Relaxed surfaces of LiCsSn2 (Fd-3m)

Miller indices refer to the conventional cell with roughly a = 13.6 Å. A slab's termination, or an adsorbate's site, needn't be the most stable one. Unless it was free, the lattice is the bulk crystal's, which may come from another functional.

A (110) slab (12 Cs, 12 Li and 24 Sn atoms), relaxed in r2SCAN:
48
Lattice="9.5447 0 0 0 13.4982 0 0 0 30.697" pbc="T T F"
Li 7.159 10.021 8.026
Cs 2.386 11.062 7.976
Sn 7.159 12.658 8.761
Sn 2.386 1.061 8.883
Li 0.025 0.054 10.282
Li 4.747 0.054 10.282
Sn 5.638 10.491 10.296
Sn 8.679 10.491 10.296
Sn 0.904 2.855 10.59
Sn 3.868 2.855 10.59
Cs 4.783 6.598 10.962
Cs 9.534 6.598 10.962
Sn 7.159 12.598 11.714
Sn 2.386 0.594 11.921
Cs 7.159 3.131 12.739
Li 7.159 9.976 12.809
Cs 2.386 10.183 12.865
Li 2.386 3.305 12.99
Sn 2.386 6.127 13.869
Sn 7.159 7.362 13.89
Cs 0.079 0.064 15.349
Cs 4.693 0.064 15.349
Sn 0.88 4.03 15.349
Sn 3.892 4.03 15.349
Li 0.033 6.795 15.349
Li 4.739 6.795 15.349
Sn 5.677 9.522 15.349
Sn 8.64 9.522 15.349
Sn 2.386 6.127 16.828
Sn 7.159 7.362 16.807
Li 2.386 3.305 17.707
Cs 2.386 10.183 17.832
Li 7.159 9.976 17.888
Cs 7.159 3.131 17.958
Sn 2.386 0.594 18.776
Sn 7.159 12.598 18.984
Cs 4.783 6.598 19.735
Cs 9.534 6.598 19.735
Sn 0.904 2.855 20.107
Sn 3.868 2.855 20.107
Li 0.025 0.054 20.415
Li 4.747 0.054 20.415
Sn 5.638 10.491 20.401
Sn 8.679 10.491 20.401
Sn 2.386 1.061 21.814
Sn 7.159 12.658 21.937
Li 7.159 10.021 22.671
Cs 2.386 11.062 22.721

A (110) slab (12 Cs, 12 Li and 24 Sn atoms), relaxed in r2SCAN with the first 16 atoms held:
48
Lattice="9.5447 0 0 0 13.4982 0 0 0 29.8039" pbc="T T F"
Li 2.386 3.375 12.962
Cs 7.159 3.375 12.962
Cs 2.386 10.124 12.962
Li 7.159 10.124 12.962
Sn 2.386 6.118 13.856
Sn 7.159 7.381 13.856
Cs 0 0 15.349
Cs 4.772 0 15.349
Sn 0.893 4.006 15.349
Sn 3.879 4.006 15.349
Li 0 6.749 15.349
Li 4.772 6.749 15.349
Sn 5.666 9.492 15.349
Sn 8.652 9.492 15.349
Sn 2.386 6.118 16.842
Sn 7.159 7.381 16.842
Cs 7.159 2.698 7.984
Cs 2.386 10.8 7.984
Li 2.386 3.88 8.268
Li 7.159 9.618 8.268
Sn 2.386 1.046 8.663
Sn 7.159 12.452 8.663
Li 0 0 10.122
Li 4.772 0 10.122
Sn 0.874 2.905 10.451
Sn 3.898 2.905 10.451
Sn 5.646 10.593 10.451
Sn 8.671 10.593 10.451
Cs 0 6.749 10.945
Cs 4.772 6.749 10.945
Sn 2.386 0.673 11.664
Sn 7.159 12.825 11.664
Li 2.386 3.423 17.772
Li 7.159 10.075 17.772
Cs 7.159 3.142 18.118
Cs 2.386 10.356 18.118
Sn 2.386 0.73 18.504
Sn 7.159 12.768 18.504
Cs 0 6.749 19.911
Cs 4.772 6.749 19.911
Li 0 0 20.022
Li 4.772 0 20.022
Sn 0.915 2.774 20.179
Sn 3.857 2.774 20.179
Sn 5.688 10.724 20.179
Sn 8.629 10.724 20.179
Sn 2.386 0.607 21.558
Sn 7.159 12.891 21.558

A (110) slab (12 Cs, 12 Li and 24 Sn atoms), relaxed in r2SCAN with the first 16 atoms held:
48
Lattice="9.5447 0 0 0 13.4982 0 0 0 29.8039" pbc="T T F"
Li 2.386 3.375 12.962
Cs 7.159 3.375 12.962
Cs 2.386 10.124 12.962
Li 7.159 10.124 12.962
Sn 2.386 6.118 13.856
Sn 7.159 7.381 13.856
Cs 0 0 15.349
Cs 4.772 0 15.349
Sn 0.893 4.006 15.349
Sn 3.879 4.006 15.349
Li 0 6.749 15.349
Li 4.772 6.749 15.349
Sn 5.666 9.492 15.349
Sn 8.652 9.492 15.349
Sn 2.386 6.118 16.842
Sn 7.159 7.381 16.842
Cs 7.159 2.694 7.97
Cs 2.386 10.804 7.97
Li 2.386 3.876 8.26
Li 7.159 9.623 8.26
Sn 2.386 1.041 8.662
Sn 7.159 12.457 8.662
Li 0 0 10.123
Li 4.772 0 10.123
Sn 0.875 2.904 10.448
Sn 3.897 2.904 10.448
Sn 5.648 10.594 10.448
Sn 8.669 10.594 10.448
Cs 0 6.749 10.942
Cs 4.772 6.749 10.942
Sn 2.386 0.674 11.667
Sn 7.159 12.824 11.667
Li 2.386 3.417 17.771
Li 7.159 10.081 17.771
Cs 7.159 3.144 18.162
Cs 2.386 10.355 18.162
Sn 2.386 0.716 18.511
Sn 7.159 12.783 18.511
Cs 0 6.749 19.927
Cs 4.772 6.749 19.927
Li 0 0 19.991
Li 4.772 0 19.991
Sn 0.942 2.801 20.208
Sn 3.83 2.801 20.208
Sn 5.715 10.697 20.208
Sn 8.603 10.697 20.208
Sn 2.386 0.534 21.508
Sn 7.159 12.964 21.508

A (100) slab (8 Cs, 8 Li and 16 Sn atoms), relaxed in r2SCAN:
32
Lattice="9.5447 0 0 0 9.5447 0 0 0 29.8782" pbc="T T F"
Li 3.157 0 7.552
Cs 3.18 4.772 8.469
Sn 1.391 1.481 9.053
Sn 1.391 8.064 9.053
Sn 3.834 0 10.241
Sn 1.15 0 11.545
Cs 7.774 2.592 11.541
Cs 7.774 6.952 11.541
Li 2.804 2.343 11.578
Li 2.804 7.201 11.578
Sn 1.416 4.772 12.223
Sn 4.389 4.772 12.215
Sn 2.889 3.277 14.327
Sn 2.889 6.267 14.327
Cs 5.14 0 14.409
Li 0.498 4.772 14.926
Li 5.27 4.772 14.952
Cs 0.368 0 15.469
Sn 7.662 3.277 15.551
Sn 7.662 6.267 15.551
Sn 6.188 4.772 17.655
Sn 9.161 4.772 17.664
Sn 5.923 0 18.333
Li 7.577 2.343 18.3
Cs 3.001 2.592 18.337
Cs 3.001 6.952 18.337
Li 7.577 7.201 18.3
Sn 8.607 0 19.637
Sn 6.164 1.481 20.825
Sn 6.164 8.064 20.825
Cs 7.952 4.772 21.409
Li 7.93 0 22.326

A (311) slab (12 Cs, 12 Li and 24 Sn atoms), relaxed in r2SCAN with the first 22 atoms held:
48
Lattice="9.5447 0 0 -4.7723 15.8281 0 0 0 28.7203" pbc="T T F"
Li 0 0 12.325
Li 4.772 0 12.325
Li -2.386 7.914 12.325
Cs 2.386 7.914 12.325
Sn -2.386 14.208 12.26
Sn 7.159 1.62 12.391
Sn 2.386 1.081 13.533
Sn -0.893 9.803 13.914
Sn 5.666 9.803 13.914
Cs 0 4.317 14.36
Cs 4.772 4.317 14.36
Li -2.386 12.231 14.36
Cs 2.386 12.231 14.36
Sn -3.879 14.658 14.806
Sn -0.893 14.658 14.806
Sn 7.159 7.552 15.187
Sn 2.386 7.014 16.33
Li 2.386 0.719 16.395
Cs 7.159 0.719 16.395
Li 0 8.633 16.395
Li 4.772 8.633 16.395
Sn -2.386 10.253 16.46
Sn 7.159 5.746 7.983
Li -0.066 7.346 8.164
Li 4.838 7.346 8.164
Li 2.386 15.349 8.316
Sn -2.386 8.452 9.394
Sn 5.644 1.177 9.869
Sn 8.673 1.177 9.869
Cs 2.386 3.172 9.925
Li 7.159 3.623 10.042
Cs -0.225 11.695 10.533
Cs 4.997 11.695 10.533
Sn -0.899 6.13 10.567
Sn 5.671 6.13 10.567
Sn 2.386 14.728 11.098
Sn 2.386 9.738 17.736
Sn 0.838 2.446 18.045
Sn 3.934 2.446 18.045
Cs -0.192 12.949 18.198
Cs 4.964 12.949 18.198
Li 2.386 4.917 18.437
Sn 0.923 7.446 18.904
Sn 3.849 7.446 18.904
Sn 2.386 0.231 19.249
Cs 7.159 4.6 19.198
Cs -2.386 8.918 20.06
Sn 2.386 2.887 20.547

A (331) slab (16 Cs, 16 Li and 32 Sn atoms), relaxed in r2SCAN with the first 40 atoms held:
64
Lattice="9.5447 0 0 4.7723 20.8022 0 0 0 31.8635" pbc="T T F"
Sn 2.386 0.957 12.595
Li 2.386 3.832 12.835
Cs 7.159 3.832 12.835
Sn 7.159 7.936 12.785
Cs 4.772 14.233 12.835
Cs 9.545 14.233 12.835
Sn 11.931 20.53 12.885
Sn 2.386 6.707 13.075
Sn 5.666 10.334 13.754
Sn 8.652 10.334 13.754
Li 4.772 7.664 14.383
Li 9.545 7.664 14.383
Cs 7.159 18.065 14.383
Li 11.931 18.065 14.383
Sn 3.879 4.994 15.013
Sn 10.438 4.994 15.013
Sn 7.159 8.621 15.692
Cs 4.772 1.095 15.932
Cs 9.545 1.095 15.932
Li 7.159 11.496 15.932
Cs 11.931 11.496 15.932
Sn 11.931 15.6 15.882
Sn 2.386 7.392 15.981
Sn 7.159 14.371 16.172
Sn 10.438 17.998 16.851
Sn 13.424 17.998 16.851
Li 2.386 4.927 17.48
Cs 7.159 4.927 17.48
Li 4.772 15.328 17.48
Li 9.545 15.328 17.48
Sn 5.666 12.658 18.109
Sn 8.652 12.658 18.109
Sn 11.931 16.285 18.788
Sn 2.386 2.462 18.979
Cs 4.772 8.759 19.028
Cs 9.545 8.759 19.028
Cs 7.159 19.16 19.028
Li 11.931 19.16 19.028
Sn 7.159 15.056 19.078
Sn 7.159 1.232 19.269
Li 2.386 3.157 8.586
Cs 7.159 17.773 9.497
Sn 2.386 0.529 9.612
Sn 11.931 19.585 9.944
Sn 0.828 2.734 10.818
Sn 3.944 2.734 10.818
Li 9.588 20.784 11.173
Li 14.274 20.784 11.173
Li 7.159 10.222 11.397
Sn 10.443 18.029 11.944
Sn 13.419 18.029 11.944
Sn 3.915 4.895 19.876
Sn 10.402 4.895 19.876
Cs 11.931 12.853 20.118
Li 4.859 2.276 20.686
Li 9.458 2.276 20.686
Sn 10.449 20.281 21.242
Sn 13.412 20.281 21.242
Cs 4.708 16.614 21.616
Cs 9.609 16.614 21.616
Sn 2.386 3.292 21.862
Li 2.386 5.995 21.941
Sn 7.159 1.767 22.327
Cs 2.386 0.166 23.532

A (111) slab (16 Cs, 16 Li and 32 Sn atoms), relaxed in r2SCAN with the first 24 atoms held:
64
Lattice="9.5447 0 0 0 16.5319 0 0 0 31.9664" pbc="T T F"
Sn 2.386 1.378 12.941
Sn 7.159 9.644 12.941
Sn 7.159 0.346 13.67
Sn 0.893 6.026 13.67
Sn 3.879 6.026 13.67
Sn 2.386 8.612 13.67
Sn 5.666 14.292 13.67
Sn 8.652 14.292 13.67
Cs 0 2.755 15.983
Cs 4.772 2.755 15.983
Li 2.386 6.888 15.983
Cs 7.159 6.888 15.983
Cs 0 11.021 15.983
Cs 4.772 11.021 15.983
Cs 2.386 15.154 15.983
Li 7.159 15.154 15.983
Sn 2.386 5.164 18.296
Sn 0.893 7.75 18.296
Sn 3.879 7.75 18.296
Sn 7.159 13.43 18.296
Sn 5.666 16.016 18.296
Sn 8.652 16.016 18.296
Sn 7.159 4.133 19.025
Sn 2.386 12.399 19.025
Li 2.386 1.561 8.41
Cs 4.802 13.655 8.814
Cs 9.515 13.655 8.814
Cs 7.159 1.605 8.938
Sn 7.159 8.061 10.29
Sn 5.67 10.527 10.482
Sn 8.647 10.527 10.482
Sn 2.386 16.201 10.467
Sn 0.891 2.325 10.576
Sn 3.881 2.325 10.576
Sn 2.386 6.909 11.203
Sn 7.159 15.156 11.267
Cs 7.159 4.642 11.889
Li 4.807 8.247 12.02
Li 9.51 8.247 12.02
Li 4.782 -0.002 12.109
Li 9.535 -0.002 12.109
Li 2.386 4.231 12.107
Cs 2.386 12.029 12.078
Li 7.159 12.342 12.127
Cs 2.386 1.389 19.73
Li 0.019 13.715 19.773
Li 4.753 13.715 19.773
Li 7.159 1.304 19.869
Li 0.047 5.541 19.929
Li 4.725 5.541 19.929
Li 2.386 9.764 20.051
Cs 7.159 9.862 20.595
Sn 2.386 7.006 20.716
Sn 7.159 15.063 20.66
Sn 2.386 14.323 21.253
Sn 5.642 3.172 21.454
Sn 8.675 3.172 21.454
Sn 7.159 5.812 21.496
Sn 0.934 11.797 21.669
Sn 3.838 11.797 21.669
Cs 2.386 4.596 23.302
Cs 4.906 16.002 23.284
Cs 9.411 16.002 23.284
Li 7.159 4.073 23.588

A (111) slab (16 Cs, 16 Li and 32 Sn atoms), relaxed in r2SCAN with the first 24 atoms held:
64
Lattice="9.5447 0 0 0 16.5319 0 0 0 31.9664" pbc="T T F"
Sn 2.386 1.378 12.941
Sn 7.159 9.644 12.941
Sn 7.159 0.346 13.67
Sn 0.893 6.026 13.67
Sn 3.879 6.026 13.67
Sn 2.386 8.612 13.67
Sn 5.666 14.292 13.67
Sn 8.652 14.292 13.67
Cs 0 2.755 15.983
Cs 4.772 2.755 15.983
Li 2.386 6.888 15.983
Cs 7.159 6.888 15.983
Cs 0 11.021 15.983
Cs 4.772 11.021 15.983
Cs 2.386 15.154 15.983
Li 7.159 15.154 15.983
Sn 2.386 5.164 18.296
Sn 0.893 7.75 18.296
Sn 3.879 7.75 18.296
Sn 7.159 13.43 18.296
Sn 5.666 16.016 18.296
Sn 8.652 16.016 18.296
Sn 7.159 4.133 19.025
Sn 2.386 12.399 19.025
Li 2.386 1.446 8.387
Cs 4.808 13.663 8.781
Cs 9.509 13.663 8.781
Cs 7.159 1.584 8.867
Sn 7.159 8.057 10.292
Sn 5.67 10.526 10.483
Sn 8.647 10.526 10.483
Sn 2.386 16.158 10.511
Sn 0.895 2.284 10.55
Sn 3.877 2.284 10.55
Sn 2.386 6.912 11.202
Sn 7.159 15.155 11.265
Cs 7.159 4.611 11.869
Li 4.807 8.246 12.021
Li 9.51 8.246 12.021
Li 2.386 4.221 12.076
Cs 2.386 12.041 12.072
Li 7.159 12.346 12.127
Li 4.787 16.53 12.113
Li 9.53 16.53 12.113
Cs 2.386 1.391 19.742
Li 0.02 13.72 19.775
Li 4.753 13.72 19.775
Li 7.159 1.306 19.867
Li 0.041 5.542 19.933
Li 4.731 5.542 19.933
Li 2.386 9.759 20.042
Cs 7.159 9.844 20.605
Sn 2.386 7.002 20.717
Sn 7.159 15.063 20.664
Sn 2.386 14.317 21.264
Sn 5.642 3.166 21.448
Sn 8.675 3.166 21.448
Sn 7.159 5.795 21.515
Sn 0.932 11.789 21.662
Sn 3.84 11.789 21.662
Cs 2.386 4.611 23.34
Cs 4.907 16.024 23.301
Cs 9.41 16.024 23.301
Li 7.159 4.024 23.609
